Relaxed structures: Ni5Al3 with Fe on 5 of 15 Ni sites and In on 4 of 9 Al sites

The cell and atoms relaxed within their starting symmetry. The learned potential PET-MAD chose the sites of any additives.

The crystal (Al5Fe5In4Ni10), relaxed in r2SCAN:
{"group": "Cm", "cell": {"a": 11.886, "b": 5.695, "c": 9.679, "beta": 109.08}, "sites": [["Al", "2a", 0.0024, 0.5, 0.0077], ["Al", "2a", 0.0765, 0.5, 0.3235], ["Al", "2a", 0.0802, 0, 0.3238], ["Al", "2a", 0.2509, 0, 0.011], ["Al", "2a", 0.2533, 0.5, 0.0043], ["Fe", "2a", 0.4999, 0.5, 0.0064], ["Fe", "4b", 0.1646, 0.2401, 0.1665], ["Fe", "4b", 0.3353, 0.2483, 0.8465], ["In", "2a", 0.1606, 0, 0.6672], ["In", "2a", 0.3372, 0.5, 0.3342], ["In", "2a", 0.4119, 0.5, 0.6665], ["In", "2a", 0.4263, 0, 0.654], ["Ni", "2a", 0.1741, 0.5, 0.6808], ["Ni", "2a", 0.3254, 0, 0.325], ["Ni", "4b", 0.0083, 0.2659, 0.4799], ["Ni", "4b", 0.0907, 0.2562, 0.8589], ["Ni", "4b", 0.2345, 0.2504, 0.4851], ["Ni", "4b", 0.4173, 0.2422, 0.1609]]}
